Relaxed structures from a DFT study of SiClCH3 adsorbed on Si/Ti-terminated Ti5Si3(0001)

They can include metastable forms and reference structures, such as a clean host or a free molecule. Learned potentials proposed many of the starting structures, and made any amorphous part.

A slab (CClH3Si37Ti54, net moment 2.8 μB), relaxed in rev-vdW-DF2 with the first 48 atoms held:
96
Lattice="12.894 0 0 -6.447 11.1665 0 0 0 25" pbc="T T F"
Si 6.447 0.807 6
Si 2.525 1.458 6
Si 10.369 1.458 6
Ti 0 1.858 6
Ti 4.838 2.793 6
Ti 8.056 2.793 6
Si 0 4.529 6
Si 3.922 5.18 6
Si 8.972 5.18 6
Ti 6.447 5.58 6
Ti -1.609 6.515 6
Ti 1.609 6.515 6
Si 6.447 8.251 6
Si -2.525 8.902 6
Si 2.525 8.902 6
Ti 0 9.303 6
Ti -4.838 10.237 6
Ti 4.838 10.237 6
Ti 4.298 0 7.276
Ti 8.596 0 7.276
Ti -2.149 3.722 7.276
Ti 2.149 3.722 7.276
Ti -4.298 7.444 7.276
Ti 4.298 7.444 7.276
Ti 1.609 0.929 8.552
Ti 11.285 0.929 8.552
Ti 6.447 1.864 8.552
Si 3.922 2.264 8.552
Si 8.972 2.264 8.552
Si 0 2.915 8.552
Ti 4.838 4.651 8.552
Ti 8.056 4.651 8.552
Ti 0 5.586 8.552
Si -2.525 5.987 8.552
Si 2.525 5.987 8.552
Si 6.447 6.637 8.552
Ti -1.609 8.373 8.552
Ti 1.609 8.373 8.552
Ti 6.447 9.308 8.552
Si -3.922 9.709 8.552
Si 3.922 9.709 8.552
Si 0 10.36 8.552
Ti 4.298 0 9.829
Ti 8.596 0 9.829
Ti -2.149 3.722 9.829
Ti 2.149 3.722 9.829
Ti -4.298 7.444 9.829
Ti 4.298 7.444 9.829
Ti 0.002 1.822 11.036
Ti -4.868 10.251 11.044
Si 6.451 0.779 11.084
Si 10.342 1.473 11.1
Ti 4.87 2.814 11.076
Ti 8.028 2.808 11.077
Si -0.002 4.477 11.122
Si 3.894 5.2 11.089
Si 8.991 5.191 11.074
Ti 6.444 5.546 11.072
Ti -1.584 6.528 11.087
Ti 1.576 6.53 11.086
Si 6.449 8.217 11.118
Si -2.566 8.925 11.118
Si 2.557 8.922 11.104
Ti -0.002 9.271 11.086
Ti 4.866 10.247 11.053
Si 2.555 1.473 11.161
Ti 4.34 0.016 12.534
Ti 8.583 0.006 12.539
Ti 2.176 3.738 12.536
Ti 10.702 3.747 12.53
Ti 4.298 7.448 12.54
Ti 8.6 7.398 12.527
Ti 11.271 0.958 13.522
Ti 6.443 1.835 13.474
Ti 4.813 4.662 13.471
Ti 8.07 4.659 13.465
Ti 0.005 5.583 13.484
Ti -1.599 8.371 13.479
Ti 1.63 8.382 13.477
Ti 6.488 9.303 13.543
Si -0.012 2.932 13.557
Si -3.897 9.693 13.555
Si 3.951 9.739 13.638
Ti 1.597 0.906 13.661
Si 3.963 2.287 13.659
Si 8.925 2.287 13.675
Si -2.483 6.009 13.71
Si 2.497 6.012 13.69
Si 6.444 6.588 13.654
Si 0.011 10.314 13.7
Si 6.055 11.148 15.371
H 6.652 8.539 15.496
Cl 1.597 0.977 16.1
C 6.372 9.422 16.149
H 5.473 9.084 16.683
H 7.217 9.5 16.848

A slab (CClH3Si37Ti54, net moment 0.2 μB), relaxed in rev-vdW-DF2 with the first 48 atoms held:
96
Lattice="12.894 0 0 -6.447 11.1665 0 0 0 25" pbc="T T F"
Si 6.447 0.807 6
Si 2.525 1.458 6
Si 10.369 1.458 6
Ti 0 1.858 6
Ti 4.838 2.793 6
Ti 8.056 2.793 6
Si 0 4.529 6
Si 3.922 5.18 6
Si 8.972 5.18 6
Ti 6.447 5.58 6
Ti -1.609 6.515 6
Ti 1.609 6.515 6
Si 6.447 8.251 6
Si -2.525 8.902 6
Si 2.525 8.902 6
Ti 0 9.303 6
Ti -4.838 10.237 6
Ti 4.838 10.237 6
Ti 4.298 0 7.276
Ti 8.596 0 7.276
Ti -2.149 3.722 7.276
Ti 2.149 3.722 7.276
Ti -4.298 7.444 7.276
Ti 4.298 7.444 7.276
Ti 1.609 0.929 8.552
Ti 11.285 0.929 8.552
Ti 6.447 1.864 8.552
Si 3.922 2.264 8.552
Si 8.972 2.264 8.552
Si 0 2.915 8.552
Ti 4.838 4.651 8.552
Ti 8.056 4.651 8.552
Ti 0 5.586 8.552
Si -2.525 5.987 8.552
Si 2.525 5.987 8.552
Si 6.447 6.637 8.552
Ti -1.609 8.373 8.552
Ti 1.609 8.373 8.552
Ti 6.447 9.308 8.552
Si -3.922 9.709 8.552
Si 3.922 9.709 8.552
Si 0 10.36 8.552
Ti 4.298 0 9.829
Ti 8.596 0 9.829
Ti -2.149 3.722 9.829
Ti 2.149 3.722 9.829
Ti -4.298 7.444 9.829
Ti 4.298 7.444 9.829
Ti -1.583 6.528 11.048
Ti 0.002 9.274 11.047
Si 6.448 0.762 11.118
Si 2.549 1.482 11.094
Si 10.353 1.467 11.068
Ti 0.001 1.831 11.074
Ti 4.872 2.806 11.09
Ti 8.034 2.806 11.085
Si -0.003 4.495 11.067
Si 3.902 5.191 11.087
Si 9.011 5.201 11.117
Ti 6.453 5.545 11.091
Ti 1.589 6.527 11.112
Si 6.437 8.218 11.094
Si 2.553 8.922 11.067
Ti -4.874 10.258 11.068
Ti 4.862 10.251 11.074
Si -2.556 8.92 11.207
Ti 4.266 0.043 12.536
Ti 8.633 0.042 12.524
Ti 10.727 3.67 12.524
Ti 2.156 3.758 12.545
Ti 4.271 7.42 12.545
Ti 8.542 7.451 12.536
Ti -0.086 5.48 13.447
Ti 1.659 8.501 13.448
Ti 1.636 0.925 13.474
Ti 11.275 0.935 13.463
Ti 6.436 1.876 13.483
Ti 4.795 4.676 13.479
Ti 8.041 4.655 13.483
Ti 6.464 9.288 13.474
Si -2.559 5.973 13.566
Si -3.948 9.724 13.63
Si -0.005 10.396 13.566
Si 3.946 2.305 13.696
Si 8.92 2.294 13.715
Si 0.006 2.85 13.653
Si 6.423 6.596 13.697
Si 3.982 9.736 13.652
Si 2.412 6.052 13.759
Ti -1.539 8.333 13.887
Si 0.612 7.092 15.211
Cl -1.96 8.576 16.102
C 0.876 6.936 17.079
H 1.813 6.391 17.262
H 0.045 6.386 17.542
H 0.942 7.93 17.542

A slab (CClH3Si37Ti54, net moment 2.3 μB), relaxed in rev-vdW-DF2 with the first 48 atoms held:
96
Lattice="12.894 0 0 -6.447 11.1665 0 0 0 25" pbc="T T F"
Si 6.447 0.807 6
Si 2.525 1.458 6
Si 10.369 1.458 6
Ti 0 1.858 6
Ti 4.838 2.793 6
Ti 8.056 2.793 6
Si 0 4.529 6
Si 3.922 5.18 6
Si 8.972 5.18 6
Ti 6.447 5.58 6
Ti -1.609 6.515 6
Ti 1.609 6.515 6
Si 6.447 8.251 6
Si -2.525 8.902 6
Si 2.525 8.902 6
Ti 0 9.303 6
Ti -4.838 10.237 6
Ti 4.838 10.237 6
Ti 4.298 0 7.276
Ti 8.596 0 7.276
Ti -2.149 3.722 7.276
Ti 2.149 3.722 7.276
Ti -4.298 7.444 7.276
Ti 4.298 7.444 7.276
Ti 1.609 0.929 8.552
Ti 11.285 0.929 8.552
Ti 6.447 1.864 8.552
Si 3.922 2.264 8.552
Si 8.972 2.264 8.552
Si 0 2.915 8.552
Ti 4.838 4.651 8.552
Ti 8.056 4.651 8.552
Ti 0 5.586 8.552
Si -2.525 5.987 8.552
Si 2.525 5.987 8.552
Si 6.447 6.637 8.552
Ti -1.609 8.373 8.552
Ti 1.609 8.373 8.552
Ti 6.447 9.308 8.552
Si -3.922 9.709 8.552
Si 3.922 9.709 8.552
Si 0 10.36 8.552
Ti 4.298 0 9.829
Ti 8.596 0 9.829
Ti -2.149 3.722 9.829
Ti 2.149 3.722 9.829
Ti -4.298 7.444 9.829
Ti 4.298 7.444 9.829
Ti -0.001 1.837 11.04
Si 6.449 0.774 11.085
Si 2.553 1.477 11.081
Si 10.342 1.475 11.101
Ti 4.866 2.802 11.084
Ti 8.029 2.804 11.08
Si 0.002 4.488 11.112
Si 3.898 5.188 11.078
Si 8.998 5.187 11.079
Ti 6.447 5.53 11.069
Ti -1.583 6.522 11.081
Ti 1.581 6.536 11.089
Si -2.549 8.914 11.096
Si 2.574 8.927 11.117
Ti 0.01 9.272 11.081
Ti -4.868 10.247 11.071
Ti 4.882 10.264 11.056
Si 6.445 8.206 11.165
Ti 4.319 0.021 12.526
Ti 8.589 0.018 12.537
Ti 2.181 3.739 12.532
Ti 10.722 3.725 12.538
Ti 4.292 7.396 12.533
Ti 8.608 7.393 12.533
Ti -1.555 8.335 13.44
Ti 1.544 0.925 13.454
Ti 11.361 0.894 13.459
Ti 6.449 1.845 13.467
Ti 4.811 4.638 13.47
Ti 8.085 4.642 13.465
Ti 0.002 5.58 13.481
Ti 1.617 8.374 13.485
Si 0.002 2.928 13.606
Si 6.448 6.557 13.642
Si -3.897 9.676 13.569
Si 3.929 9.7 13.572
Si 3.938 2.266 13.695
Si 8.956 2.269 13.683
Si -2.482 5.993 13.704
Si 2.484 6.003 13.707
Ti 6.44 9.221 13.701
Si 0 10.322 13.686
Si -4.896 10.758 15.538
Cl 6.353 9.274 16.157
H -2.784 10.845 16.814
C -3.757 10.363 16.995
H -3.617 9.278 17.11
H -4.184 10.762 17.928
